Relaxed structures from a DFT study of a Si dangling bond (backed by two Si and one Ge) near the interface of nitrided SiO2 on Si0.75Ge0.25(110) strained to Si

They can include metastable forms and reference structures, such as a clean host or a free molecule. Learned potentials proposed many of the starting structures, and made any amorphous part.

A periodic cell (Ge48H8N16O136Si262), relaxed in HSE06:
470
Lattice="10.8886 11.5491 0 -10.8886 11.5491 0 -0.7137 -0.4219 31.6983" pbc="T T T"
Si 1.353 7.778 0.524
Si 1.353 19.327 0.524
Si 2.52 5.645 0.688
Si 2.52 17.194 0.688
Si -2.925 5.511 0.933
Si -4.191 7.491 0.916
Si 6.698 7.492 0.916
Si -8.073 9.544 0.892
Si 2.816 9.544 0.892
Si -4.341 11.333 0.939
Si 6.548 11.333 0.939
Si -3.136 13.318 0.873
Si 7.752 13.318 0.873
Si -2.925 17.06 0.933
Si -2.921 9.451 1.04
Si 7.968 9.451 1.04
Si -9.641 11.352 1.004
Si 1.247 11.352 1.004
Si 1.069 3.859 1.106
Si -8.544 13.439 1.08
Si 2.344 13.439 1.08
Si 1.069 15.408 1.106
Si -4.374 15.246 1.157
Si 6.514 15.246 1.157
Ge -0.09 7.608 2.621
Ge -0.09 19.157 2.621
Si -1.579 1.781 2.719
Si 3.78 5.723 2.746
Si -1.579 13.33 2.719
Si 3.78 17.272 2.746
Si -1.569 5.696 2.834
Si -1.569 17.245 2.834
Ge -5.579 7.536 2.871
Ge 5.31 7.536 2.871
Si -6.928 9.499 2.903
Si -1.535 9.514 2.909
Si 3.961 9.498 2.903
Si -5.664 11.428 2.884
Si -0.172 11.423 2.896
Si 5.225 11.428 2.884
Si 10.717 11.423 2.896
Si -7.102 13.293 2.937
Si 3.787 13.293 2.937
Si -1.535 21.063 2.909
Si -0.297 3.755 2.955
Ge -5.789 15.294 3.012
Si -0.297 15.304 2.955
Ge 5.1 15.294 3.012
Si 2.499 5.675 4.724
Si 1.134 7.567 4.73
Si -2.941 13.357 4.683
Si 7.948 13.357 4.683
Si 2.499 17.224 4.724
Si 1.134 19.116 4.73
Si 1.144 3.758 4.804
Si -2.902 5.683 4.788
Ge -8.371 9.496 4.808
Ge 2.518 9.496 4.808
Si -4.301 11.46 4.793
Si 6.588 11.46 4.793
Si -4.261 15.302 4.841
Si 1.144 15.307 4.804
Si 6.628 15.302 4.841
Si -2.902 17.232 4.788
Si -4.282 7.553 4.862
Si 6.607 7.553 4.862
Ge -2.917 9.505 4.853
Ge 7.971 9.505 4.853
Si -9.797 11.409 4.859
Si 1.091 11.409 4.859
Ge -8.421 13.333 4.891
Ge 2.468 13.333 4.891
Ge -1.606 1.786 6.689
Si -1.564 5.697 6.716
Si 3.889 5.657 6.66
Si -0.205 7.598 6.695
Ge -1.606 13.335 6.689
Si -1.564 17.246 6.716
Si 3.889 17.206 6.66
Si -0.205 19.148 6.695
Ge -0.188 3.759 6.769
Si -5.653 7.581 6.761
Si 5.235 7.581 6.761
Si -6.986 9.508 6.768
Si -1.571 9.494 6.816
Si 3.903 9.508 6.768
Si -5.606 11.41 6.763
Si -0.229 11.394 6.773
Si 5.283 11.41 6.763
Si 10.66 11.394 6.773
Ge -6.974 13.364 6.837
Ge 3.914 13.364 6.837
Si -5.601 15.314 6.762
Ge -0.188 15.308 6.769
Si 5.287 15.314 6.762
Si -1.571 21.043 6.816
Ge 2.525 5.665 8.639
Si 1.142 7.612 8.641
Ge 2.525 17.215 8.639
Si 1.142 19.161 8.641
Si 1.159 3.714 8.732
Ge -2.93 5.675 8.674
Si -4.321 7.612 8.707
Si 6.568 7.612 8.707
Si -8.345 9.487 8.688
Si -2.925 9.503 8.735
Si 2.544 9.487 8.688
Si 7.963 9.503 8.735
Ge -9.733 11.43 8.717
Si -4.274 11.421 8.704
Ge 1.156 11.43 8.717
Si 6.615 11.421 8.704
Si -2.944 13.348 8.682
Si 7.945 13.348 8.682
Si -4.288 15.268 8.69
Si 1.159 15.263 8.732
Si 6.601 15.268 8.69
Ge -2.93 17.224 8.674
Si -8.364 13.376 8.774
Si 2.524 13.376 8.774
Si -1.58 1.796 10.612
Si -0.184 3.686 10.646
Si 3.885 5.697 10.598
Si -5.652 7.596 10.64
Si -0.165 7.637 10.616
Si 5.237 7.596 10.64
Si -7.043 9.472 10.646
Si 3.845 9.472 10.646
Si -1.58 13.345 10.612
Si -0.184 15.235 10.646
Ge -5.656 15.287 10.642
Ge 5.232 15.287 10.642
Si 3.885 17.246 10.598
Si -0.165 19.186 10.616
Si -0.22 -0.118 10.672
Ge -1.516 5.669 10.656
Si -1.565 9.514 10.658
Ge -5.664 11.419 10.674
Si -0.22 11.431 10.672
Ge 5.225 11.419 10.674
Si -7.052 13.358 10.706
Si 3.837 13.358 10.706
Ge -1.516 17.218 10.656
Si -1.565 21.063 10.658
Ge 2.487 5.677 12.528
Si -2.942 13.345 12.532
Si 7.946 13.345 12.532
Ge 2.487 17.226 12.528
Si 1.148 3.692 12.575
Ge -2.947 5.668 12.636
Si -4.335 7.603 12.582
Si 1.122 7.638 12.586
Si 6.553 7.603 12.582
Si -8.36 9.517 12.591
Ge -2.922 9.514 12.639
Si 2.529 9.517 12.591
Ge 7.966 9.514 12.639
Si -9.717 11.425 12.574
Si 1.172 11.425 12.574
Si -4.289 15.244 12.588
Si 1.148 15.241 12.575
Si 6.6 15.244 12.588
Ge -2.947 17.217 12.636
Si 1.122 19.187 12.586
Si -4.303 11.458 12.655
Si 6.586 11.458 12.655
Si -8.363 13.335 12.655
Si 2.525 13.335 12.655
Ge -1.603 1.802 14.499
Si -0.234 3.747 14.462
Ge 3.932 5.658 14.489
Si -5.628 7.649 14.526
Si -0.219 7.599 14.533
Si 5.261 7.649 14.526
Si -6.987 9.561 14.515
Si 3.902 9.561 14.515
Ge -11.061 11.399 14.544
Ge -0.172 11.399 14.544
Ge -1.603 13.352 14.499
Si -5.655 15.217 14.481
Si 5.234 15.217 14.481
Si -0.234 15.296 14.462
Ge 3.932 17.207 14.489
Si -0.219 19.148 14.533
Si -1.547 5.671 14.569
Si -1.574 9.494 14.623
Si -5.597 11.434 14.64
Si 5.292 11.434 14.64
Si -7.022 13.314 14.615
Si 3.867 13.314 14.615
Si -1.547 17.22 14.569
Si -1.575 21.043 14.623
Si 1.111 3.727 16.346
Si 1.111 15.276 16.346
Si 2.498 5.599 16.368
Ge 1.277 7.624 16.401
Si -4.223 7.669 16.413
Si 6.666 7.669 16.413
Si -8.303 9.601 16.448
Si 2.586 9.601 16.448
Si -4.354 15.243 16.398
Si 6.534 15.243 16.398
Si 2.498 17.148 16.368
Ge 1.277 19.173 16.401
Ge -2.98 5.647 16.499
Ge -2.962 13.337 16.523
Ge 7.926 13.337 16.523
Si -8.462 13.367 16.505
Si 2.427 13.367 16.505
Ge -2.98 17.196 16.499
Si -2.816 9.523 16.629
Si 8.073 9.523 16.629
Si -9.778 11.421 16.554
Si 1.11 11.421 16.554
Si -4.308 11.351 16.667
Si 6.581 11.351 16.667
Si 3.921 5.645 18.176
Si -5.672 7.57 18.201
Si 5.217 7.57 18.201
Si 3.921 17.194 18.176
Si -0.159 3.782 18.287
Si -1.447 5.712 18.308
Si -5.681 15.268 18.299
Si -0.159 15.331 18.287
Si 5.207 15.268 18.299
Si -1.447 17.261 18.308
Si -1.543 1.877 18.43
Si -0.009 7.519 18.369
Si -7.09 9.388 18.449
Si 3.799 9.388 18.449
Si -7.145 13.336 18.442
Si 3.743 13.336 18.442
Si -1.543 13.426 18.43
Si -0.009 19.068 18.369
Si -0.245 -0.061 18.525
Si -0.245 11.488 18.525
Si -1.409 9.396 18.593
Si -5.819 11.448 18.551
Si 5.07 11.448 18.551
Si -1.409 20.945 18.593
O 0.944 3.986 19.51
O 0.944 15.535 19.51
O -4.562 15.557 19.508
O 6.327 15.557 19.508
H -2.394 1.935 19.649
O 3.196 5.857 19.638
O -8.148 8.912 19.635
O 2.74 8.912 19.635
H -2.395 13.484 19.649
O 3.196 17.406 19.638
O -4.934 7.461 19.664
O 5.955 7.461 19.664
O -10.17 11.791 19.822
O 0.719 11.791 19.822
O -1.82 5.937 19.921
O -1.82 17.486 19.921
N 0.651 7.108 19.975
O -2.264 9.057 19.965
N 0.651 18.657 19.975
O -2.264 20.607 19.965
O -5.267 11.959 20.071
O 5.622 11.959 20.071
N -7.731 12.968 20.1
N 3.158 12.968 20.1
Si 1.858 8.082 20.738
Si 1.858 19.631 20.738
Si -9.227 12.608 20.841
Si 1.661 12.608 20.841
Si -0.603 6.354 20.949
Si -0.603 17.903 20.949
Si -6.274 12.845 21.037
Si 4.615 12.845 21.037
Si 1.05 3.928 21.132
Si 1.05 15.477 21.132
Si -4.893 15.594 21.102
Si 5.996 15.594 21.102
Si 3.447 5.697 21.231
Si -4.97 7.144 21.241
Si 5.918 7.144 21.241
Si 3.447 17.246 21.231
O -5.939 14.401 21.314
O 4.95 14.401 21.314
O 0.902 2.355 21.482
N -5.698 5.557 21.515
Si -2.348 8.478 21.483
O 0.902 13.904 21.482
N -5.698 17.106 21.515
Si -2.347 20.027 21.483
O 2.512 4.44 21.649
O 1.12 9.251 21.594
O 2.512 15.989 21.649
O 1.12 20.8 21.594
O -3.465 7.337 21.718
O -3.465 18.886 21.718
N -0.217 4.899 21.81
N -0.217 16.448 21.81
O -3.562 3.571 21.907
N 2.83 7.177 21.894
O -1.056 7.589 21.907
O -3.562 15.12 21.907
N 2.831 18.726 21.894
O -1.056 19.138 21.907
O -5.744 8.307 22.068
O 5.144 8.307 22.068
O -8.883 11.676 22.101
O 2.005 11.676 22.101
O -2.596 9.78 22.381
O 8.292 9.78 22.381
O -6.209 12.218 22.517
O 4.68 12.218 22.517
O -2.644 12.473 22.533
O 8.245 12.473 22.533
Si -9.166 10.232 22.72
Si 1.722 10.232 22.72
Si -3.082 2.441 22.993
Si -7.072 8.14 22.974
Si 3.817 8.14 22.974
Si -3.082 13.991 22.993
O -7.793 9.556 23.244
O 3.096 9.556 23.244
Si -2.837 11.044 23.332
Si 8.052 11.044 23.332
Si -0.877 4.518 23.371
Si -0.877 16.067 23.371
O -1.713 3.118 23.558
O -1.713 14.667 23.558
O -1.899 5.669 23.86
O -10.201 10.421 23.909
O 0.688 10.422 23.909
O -4.341 11.064 23.941
O 6.548 11.064 23.941
Si -5.368 12.321 23.897
Si 5.52 12.321 23.897
O -4.404 13.669 23.938
O 6.485 13.669 23.938
O -1.899 17.218 23.86
O 0.475 4.477 24.275
O 0.475 16.026 24.275
O -6.64 7.589 24.438
O 4.249 7.589 24.438
O -1.815 10.874 24.56
O 9.074 10.874 24.56
O -4.134 6.845 24.74
O -4.134 18.394 24.74
Si -0.328 10.619 25.115
O -6.46 12.23 25.098
O 4.429 12.23 25.098
Si -0.328 22.169 25.115
Si -2.726 6.158 25.168
Si -2.726 17.707 25.168
Si -5.556 7 25.492
Si 5.332 7 25.492
O 0.79 6.812 25.623
O 0.79 18.361 25.623
Si 0.923 5.178 25.651
Si 0.923 16.728 25.651
O -6.092 5.554 25.913
O 4.797 5.554 25.913
O -1.84 7.291 25.898
O -1.84 18.84 25.898
O 0.059 0.394 25.966
O -0.209 9.297 26.047
O 0.059 11.943 25.966
O -0.209 20.846 26.047
O 2.39 4.631 26.063
H -3.005 5.025 26.058
O 2.39 16.18 26.063
H -3.005 16.574 26.058
Si -0.366 7.719 26.365
Si -0.366 19.268 26.365
O -5.882 10.149 26.534
O 5.007 10.149 26.534
Si -6.736 11.495 26.516
Si 4.152 11.495 26.516
O -0.235 4.739 26.695
O -0.235 16.288 26.695
Si 3.824 4.708 26.845
Si 3.823 16.257 26.845
O -5.341 7.76 26.917
O 5.547 7.76 26.917
O -8.255 11.054 26.923
O 2.633 11.054 26.923
O -6.226 14.884 27.068
O 4.663 14.884 27.068
Si -0.419 0.789 27.457
Si -0.419 12.338 27.457
O -1.903 11.694 27.608
O 8.986 11.694 27.608
O -0.435 2.368 27.715
Si -5.254 9.189 27.656
Si 5.635 9.189 27.656
O -6.176 12.405 27.712
O 4.712 12.405 27.712
O -0.435 13.917 27.715
O -3.729 9.668 27.889
O 7.16 9.668 27.889
O -0.265 7.469 27.961
O -0.265 19.018 27.961
Si -0.18 3.917 28.065
Si -0.18 15.466 28.065
O 3.561 5.347 28.314
Si -6.04 13.876 28.323
Si 4.848 13.876 28.323
O 3.561 16.896 28.314
Si -8.97 10.729 28.356
Si 1.919 10.729 28.356
O -10.253 11.686 28.505
O 0.636 11.686 28.505
O -9.379 9.188 28.617
O 1.509 9.188 28.617
Si -2.672 10.662 28.583
Si 8.217 10.662 28.583
O 1.27 4.159 28.71
O 1.27 15.708 28.71
O -1.273 4.529 29.085
O -6.072 9.221 29.083
O 4.817 9.221 29.083
O -1.273 16.078 29.085
Si 0.701 7.887 29.18
O -4.688 13.841 29.207
O 6.2 13.841 29.207
Si 0.701 19.436 29.18
Si 2.315 5.218 29.349
O -1.534 9.739 29.255
O -7.247 14.278 29.299
O 3.641 14.278 29.299
Si 2.315 16.767 29.349
O -1.534 21.288 29.255
O 1.749 6.711 29.48
O 1.749 18.26 29.48
O -7.91 11.051 29.553
O 2.979 11.051 29.553
O -3.439 11.552 29.689
O 7.45 11.552 29.689
O -2.29 2.396 30.012
O -2.29 13.945 30.012
Si -3.628 13.079 30.196
Si 7.26 13.079 30.196
Si -6.878 10.008 30.268
Si 4.01 10.008 30.268
Si -1.752 3.843 30.465
Si -1.752 15.392 30.465
N -0.092 8.038 30.717
H -8.191 12.537 30.729
H 2.697 12.537 30.729
N -0.092 19.587 30.717
Si -1.203 9.35 30.781
Si -1.203 20.899 30.781
N 2.646 4.654 30.936
Si -7.46 14.659 30.853
Si 3.428 14.659 30.853
N 2.645 16.203 30.936
O -2.799 4.81 31.223
O -5.897 10.875 31.207
O 4.992 10.875 31.207
O -2.799 16.359 31.223
O -7.76 9.076 31.267
O 3.129 9.076 31.267
O -0.506 3.515 31.412
H -5.796 7.115 31.422
H 5.092 7.115 31.422
N -8.274 13.289 31.405
N 2.614 13.289 31.405
O -0.506 15.064 31.412
O -2.589 8.94 31.473
O -0.558 10.665 31.483
O -6.018 14.896 31.515
O 4.871 14.896 31.515
O -2.589 20.489 31.473
O -0.558 22.214 31.483

A periodic cell (Ge48H7N16O136Si262, charge +1), relaxed in HSE06:
469
Lattice="10.8886 11.5491 0 -10.8886 11.5491 0 -0.7137 -0.4219 31.6983" pbc="T T T"
Si 1.353 7.776 0.525
Si 1.354 19.326 0.523
Si 2.52 5.644 0.688
Si 2.52 17.194 0.687
Si -2.927 5.512 0.932
Si -4.192 7.492 0.915
Si 6.697 7.492 0.914
Si -8.073 9.544 0.891
Si 2.815 9.543 0.893
Si -4.34 11.333 0.938
Si 6.549 11.333 0.939
Si -3.136 13.317 0.873
Si 7.753 13.318 0.875
Si -2.926 17.06 0.93
Si -2.922 9.45 1.039
Si 7.968 9.45 1.039
Si -9.642 11.352 1.003
Si 1.247 11.351 1.004
Si 1.068 3.859 1.106
Si -8.546 13.439 1.078
Si 2.342 13.439 1.078
Si 1.068 15.409 1.104
Si -4.374 15.246 1.156
Si 6.514 15.246 1.158
Ge -0.091 7.607 2.62
Ge -0.09 19.157 2.619
Si -1.579 1.781 2.72
Si 3.78 5.723 2.745
Si -1.578 13.33 2.717
Si 3.78 17.272 2.745
Si -1.57 5.696 2.834
Si -1.569 17.245 2.832
Ge -5.579 7.536 2.87
Ge 5.309 7.536 2.87
Si -6.928 9.499 2.902
Si -1.536 9.513 2.908
Si 3.961 9.499 2.904
Si -5.665 11.429 2.882
Si -0.173 11.422 2.895
Si 5.224 11.429 2.884
Si 10.716 11.422 2.895
Si -7.103 13.293 2.936
Si 3.786 13.293 2.936
Si -1.536 21.062 2.909
Si -0.298 3.755 2.955
Ge -5.79 15.294 3.01
Si -0.298 15.304 2.953
Ge 5.099 15.294 3.013
Si 2.497 5.675 4.723
Si 1.133 7.566 4.728
Si -2.942 13.357 4.679
Si 7.947 13.357 4.683
Si 2.497 17.225 4.722
Si 1.133 19.116 4.727
Si 1.144 3.758 4.803
Si -2.903 5.683 4.787
Ge -8.372 9.496 4.806
Ge 2.516 9.496 4.806
Si -4.301 11.46 4.791
Si 6.587 11.461 4.793
Si -4.262 15.303 4.838
Si 1.144 15.307 4.801
Si 6.627 15.302 4.841
Si -2.904 17.232 4.785
Si -4.282 7.553 4.861
Si 6.606 7.554 4.86
Ge -2.919 9.506 4.851
Ge 7.97 9.506 4.851
Si -9.798 11.409 4.858
Si 1.091 11.409 4.857
Ge -8.422 13.333 4.889
Ge 2.466 13.334 4.889
Ge -1.607 1.786 6.687
Si -1.564 5.696 6.714
Si 3.888 5.658 6.657
Si -0.207 7.598 6.693
Ge -1.606 13.335 6.682
Si -1.564 17.246 6.712
Si 3.888 17.206 6.657
Si -0.206 19.148 6.692
Ge -0.189 3.759 6.768
Si -5.655 7.582 6.759
Si 5.234 7.582 6.759
Si -6.987 9.508 6.765
Si -1.572 9.493 6.813
Si 3.902 9.509 6.766
Si -5.608 11.41 6.76
Si -0.231 11.394 6.769
Si 5.282 11.41 6.762
Si 10.658 11.395 6.771
Ge -6.976 13.364 6.834
Ge 3.913 13.364 6.834
Si -5.603 15.315 6.758
Ge -0.19 15.309 6.764
Si 5.286 15.315 6.761
Si -1.572 21.044 6.814
Ge 2.523 5.666 8.635
Si 1.141 7.612 8.639
Ge 2.523 17.216 8.635
Si 1.141 19.162 8.638
Si 1.158 3.714 8.73
Ge -2.932 5.675 8.671
Si -4.322 7.612 8.704
Si 6.567 7.614 8.704
Si -8.347 9.488 8.685
Si -2.927 9.503 8.732
Si 2.542 9.487 8.685
Si 7.962 9.504 8.733
Ge -9.734 11.43 8.714
Si -4.275 11.421 8.7
Ge 1.155 11.43 8.711
Si 6.614 11.423 8.702
Si -2.947 13.349 8.672
Si 7.945 13.349 8.681
Si -4.289 15.269 8.685
Si 1.159 15.264 8.726
Si 6.6 15.267 8.688
Ge -2.933 17.226 8.668
Si -8.366 13.376 8.771
Si 2.522 13.376 8.772
Si -1.582 1.796 10.612
Si -0.185 3.685 10.645
Si 3.882 5.699 10.594
Si -5.653 7.597 10.638
Si -0.166 7.635 10.614
Si 5.235 7.597 10.637
Si -7.045 9.471 10.642
Si 3.845 9.473 10.642
Si -1.578 13.345 10.598
Si -0.188 15.238 10.639
Ge -5.661 15.289 10.634
Ge 5.232 15.287 10.641
Ge -1.518 17.222 10.649
Si 3.885 17.246 10.593
Si -0.166 19.189 10.613
Si -0.22 -0.117 10.67
Ge -1.517 5.667 10.654
Si -1.565 9.511 10.653
Ge -5.668 11.418 10.667
Si -0.223 11.429 10.665
Ge 5.224 11.419 10.673
Si -7.054 13.358 10.704
Si 3.837 13.358 10.703
Si -1.566 21.065 10.655
Ge 2.486 5.675 12.524
Si -2.961 13.346 12.503
Si 7.946 13.346 12.533
Ge 2.487 17.231 12.523
Si 1.146 3.691 12.575
Ge -2.946 5.666 12.634
Si -4.337 7.598 12.581
Si 1.121 7.635 12.584
Si 6.55 7.609 12.581
Si -8.361 9.519 12.588
Ge -2.925 9.512 12.634
Si 2.529 9.513 12.588
Ge 7.966 9.517 12.638
Si -9.719 11.426 12.572
Si 1.175 11.423 12.563
Si -4.309 11.452 12.649
Si 1.152 15.243 12.562
Si 6.599 15.244 12.586
Si -4.295 15.251 12.579
Ge -2.951 17.222 12.627
Si 1.122 19.19 12.582
Si 6.584 11.459 12.654
Si -8.363 13.335 12.654
Si 2.525 13.335 12.655
Ge -1.578 13.352 14.44
Si -0.237 15.311 14.448
Ge -1.605 1.802 14.501
Si -0.233 3.745 14.464
Ge 3.928 5.661 14.487
Si -0.216 7.59 14.532
Si 5.26 7.649 14.527
Si -5.628 7.65 14.526
Si -6.992 9.557 14.515
Si 3.899 9.566 14.512
Ge -11.059 11.402 14.544
Ge -0.173 11.386 14.533
Si -5.661 15.219 14.471
Si 5.238 15.218 14.483
Ge 3.933 17.204 14.481
Si -0.217 19.157 14.53
Si -1.549 5.666 14.569
Si -1.576 9.481 14.618
Si -5.603 11.432 14.633
Si 5.295 11.433 14.643
Si -7.026 13.314 14.617
Si 3.872 13.314 14.61
Si -1.549 17.234 14.559
Si -1.577 21.049 14.623
Si 1.135 15.277 16.308
Si 1.109 3.727 16.351
Si 2.503 5.593 16.372
Ge 1.277 7.618 16.403
Si -4.227 7.657 16.417
Si 6.664 7.679 16.415
Si 6.534 15.239 16.403
Si -4.366 15.272 16.391
Si 2.508 17.167 16.372
Ge 1.273 19.18 16.402
Ge -2.976 5.641 16.503
Si -8.301 9.606 16.453
Si 2.589 9.592 16.455
Si 1.118 11.436 16.534
Ge -3.019 13.328 16.459
Ge 7.93 13.337 16.529
Si -8.463 13.367 16.509
Si 2.442 13.37 16.512
Ge -2.976 17.206 16.489
Si -2.816 9.512 16.622
Si 8.077 9.527 16.633
Si -9.781 11.423 16.557
Si -4.322 11.32 16.667
Si 6.581 11.353 16.672
Si -1.308 13.414 18.045
Si 3.927 5.642 18.18
Si -5.669 7.567 18.212
Si 5.219 7.568 18.205
Si 3.923 17.191 18.187
Si -0.155 3.778 18.296
Si -1.45 5.704 18.318
Si -5.676 15.26 18.304
Si 5.211 15.266 18.306
Si -0.123 15.404 18.282
Si -1.463 17.301 18.313
Si -1.545 1.878 18.44
Si 0.002 7.501 18.378
Si -7.145 13.332 18.444
Si -0.001 19.087 18.38
Si -0.242 -0.056 18.532
Si -7.09 9.382 18.454
Si 3.799 9.387 18.457
Si 3.746 13.336 18.455
Si -1.428 9.355 18.593
Si -5.822 11.444 18.557
Si -0.228 11.433 18.553
Si 5.071 11.446 18.557
Si -1.41 20.955 18.602
O 0.948 3.983 19.516
O -4.542 15.536 19.503
O 0.95 15.524 19.517
O 6.33 15.557 19.512
O 3.199 5.85 19.639
O -8.15 8.907 19.636
O 2.736 8.91 19.636
O 3.192 17.399 19.644
H -2.396 1.935 19.659
O -4.928 7.459 19.67
O 5.962 7.462 19.663
O -10.161 11.792 19.822
O 0.697 11.806 19.84
O -1.82 5.937 19.928
O -1.818 17.482 19.927
N 0.654 7.102 19.983
O -2.269 9.049 19.97
N 0.652 18.655 19.981
O -2.262 20.605 19.97
O -5.256 11.963 20.067
O 5.618 11.956 20.077
N -7.723 12.965 20.101
N 3.153 12.961 20.108
Si 1.863 8.077 20.746
Si 1.861 19.631 20.747
Si -9.22 12.605 20.845
Si 1.662 12.61 20.859
Si -0.601 6.347 20.959
Si -6.266 12.844 21.04
Si 4.614 12.843 21.047
Si -0.601 17.907 20.96
Si 1.054 3.925 21.14
Si -4.881 15.588 21.099
Si 5.997 15.592 21.108
Si 3.453 5.691 21.233
Si -4.97 7.143 21.25
Si 5.925 7.14 21.242
Si 1.052 15.48 21.15
Si 3.449 17.246 21.239
O -5.933 14.401 21.311
O 4.944 14.402 21.308
O 0.909 2.351 21.485
N -5.697 5.556 21.519
Si -2.347 8.472 21.495
O 0.898 13.907 21.49
N -5.688 17.1 21.506
Si -2.348 20.03 21.492
O 1.124 9.248 21.597
O 1.122 20.8 21.598
O 2.518 4.436 21.652
O -3.465 7.334 21.728
O 2.515 15.987 21.656
O -3.458 18.88 21.716
N -0.215 4.893 21.815
N -0.219 16.448 21.812
O -3.564 3.565 21.912
N 2.84 7.173 21.895
O -1.053 7.588 21.91
O -3.548 15.11 21.897
N 2.832 18.725 21.899
O -1.053 19.143 21.912
O -5.747 8.307 22.069
O 5.152 8.302 22.067
O -8.869 11.671 22.099
O 1.996 11.673 22.112
O -2.591 9.782 22.378
O 8.285 9.781 22.385
O -6.199 12.215 22.516
O 4.676 12.221 22.526
O -2.637 12.471 22.525
O 8.244 12.471 22.542
Si -9.166 10.232 22.726
Si 1.725 10.224 22.73
Si -3.082 2.438 23.003
Si -7.07 8.139 22.984
Si 3.826 8.137 22.979
Si -3.076 13.986 22.995
O 3.106 9.555 23.238
O -7.796 9.552 23.253
Si -2.83 11.045 23.334
Si 8.049 11.043 23.343
Si -0.875 4.515 23.381
Si -0.876 16.067 23.381
O -1.713 3.116 23.563
O -1.707 14.663 23.559
O -1.898 5.668 23.862
O -10.209 10.435 23.902
O 0.697 10.405 23.923
O -4.333 11.064 23.941
O 6.543 11.063 23.946
Si -5.363 12.319 23.901
Si 5.518 12.321 23.908
O -4.398 13.668 23.935
O 6.482 13.668 23.944
O -1.901 17.216 23.862
O 0.479 4.477 24.277
O 0.481 16.029 24.272
O -6.636 7.584 24.441
O 4.255 7.588 24.439
O -1.805 10.875 24.556
O 9.07 10.865 24.568
O -4.132 6.841 24.742
O -4.131 18.393 24.743
Si -0.323 10.615 25.126
O -6.456 12.227 25.098
O 4.424 12.229 25.104
Si -0.328 22.17 25.12
Si -2.724 6.154 25.173
Si -2.722 17.71 25.175
Si -5.552 6.995 25.498
Si 5.337 6.998 25.498
O 0.791 6.811 25.625
O 0.797 18.358 25.623
Si 0.926 5.178 25.655
Si 0.929 16.726 25.654
O -6.089 5.55 25.914
O 4.799 5.552 25.913
O -1.839 7.287 25.902
O -1.832 18.845 25.894
O 0.057 0.397 25.967
O 0.063 11.942 25.97
O -0.195 20.845 26.044
O 2.392 4.631 26.064
H -3.004 5.018 26.059
O -0.214 9.295 26.057
O 2.394 16.175 26.062
H -2.998 16.577 26.066
Si -0.366 7.715 26.372
Si -0.358 19.268 26.366
O -5.882 10.146 26.533
O 5.002 10.146 26.536
Si -6.735 11.493 26.518
Si 4.15 11.492 26.523
O -0.235 4.738 26.694
O -0.234 16.286 26.691
Si 3.826 4.706 26.848
Si 3.827 16.252 26.848
O -5.339 7.758 26.92
O 5.551 7.759 26.921
O -8.255 11.055 26.922
O 2.63 11.054 26.928
O -6.223 14.882 27.069
O 4.666 14.88 27.07
Si -0.419 0.791 27.46
Si -0.418 12.338 27.461
O -1.901 11.692 27.607
O 8.986 11.694 27.61
O -0.435 2.369 27.717
Si -5.253 9.189 27.658
Si 5.635 9.189 27.66
O -6.173 12.404 27.711
O 4.714 12.402 27.717
O -0.435 13.917 27.714
O -3.728 9.668 27.888
O 7.159 9.671 27.888
O -0.263 7.461 27.965
O -0.26 19.016 27.96
Si -0.18 3.918 28.067
Si -0.18 15.467 28.065
O 3.563 5.347 28.316
Si -6.039 13.874 28.324
Si 4.85 13.873 28.326
O 3.563 16.894 28.314
Si -8.969 10.73 28.357
Si 1.917 10.728 28.362
O -10.252 11.687 28.505
O 0.635 11.688 28.51
O -9.378 9.189 28.617
O 1.506 9.187 28.62
Si -2.67 10.661 28.584
Si 8.217 10.662 28.585
O 1.271 4.162 28.709
O 1.27 15.712 28.708
O -1.273 4.531 29.086
O -6.071 9.221 29.083
O 4.817 9.22 29.086
O -1.274 16.079 29.083
Si 0.702 7.885 29.184
O -4.687 13.84 29.209
O 6.2 13.839 29.212
Si 0.705 19.437 29.18
O -1.533 9.736 29.256
O -7.247 14.276 29.299
O 3.641 14.277 29.3
Si 2.316 16.768 29.35
O -1.534 21.285 29.255
Si 2.316 5.219 29.351
O 1.754 6.712 29.485
O 1.754 18.262 29.481
O 2.979 11.049 29.556
O -7.908 11.052 29.552
O -3.436 11.551 29.69
O 7.453 11.551 29.693
O -2.289 2.397 30.012
O -2.288 13.945 30.011
Si -3.626 13.079 30.196
Si 7.262 13.079 30.199
Si -6.878 10.008 30.268
Si 4.011 10.007 30.271
Si -1.753 3.845 30.465
Si -1.752 15.394 30.463
N -0.092 8.037 30.72
H -8.192 12.534 30.73
H 2.698 12.535 30.73
N -0.091 19.587 30.716
Si -1.204 9.348 30.782
Si -1.203 20.897 30.781
N 2.646 4.652 30.937
Si -7.461 14.656 30.852
Si 3.428 14.657 30.854
N 2.645 16.202 30.936
O -2.801 4.811 31.224
O -5.896 10.877 31.207
O 4.992 10.876 31.209
O -2.801 16.36 31.222
O -7.759 9.077 31.268
O 3.13 9.075 31.271
O -0.508 3.518 31.413
H -5.8 7.115 31.423
H 5.09 7.115 31.422
N -8.275 13.287 31.405
N 2.613 13.288 31.405
O -0.507 15.069 31.411
O -2.59 8.938 31.474
O -0.559 10.664 31.484
O -6.018 14.893 31.515
O 4.869 14.894 31.518
O -2.589 20.487 31.474
O -0.559 22.213 31.483
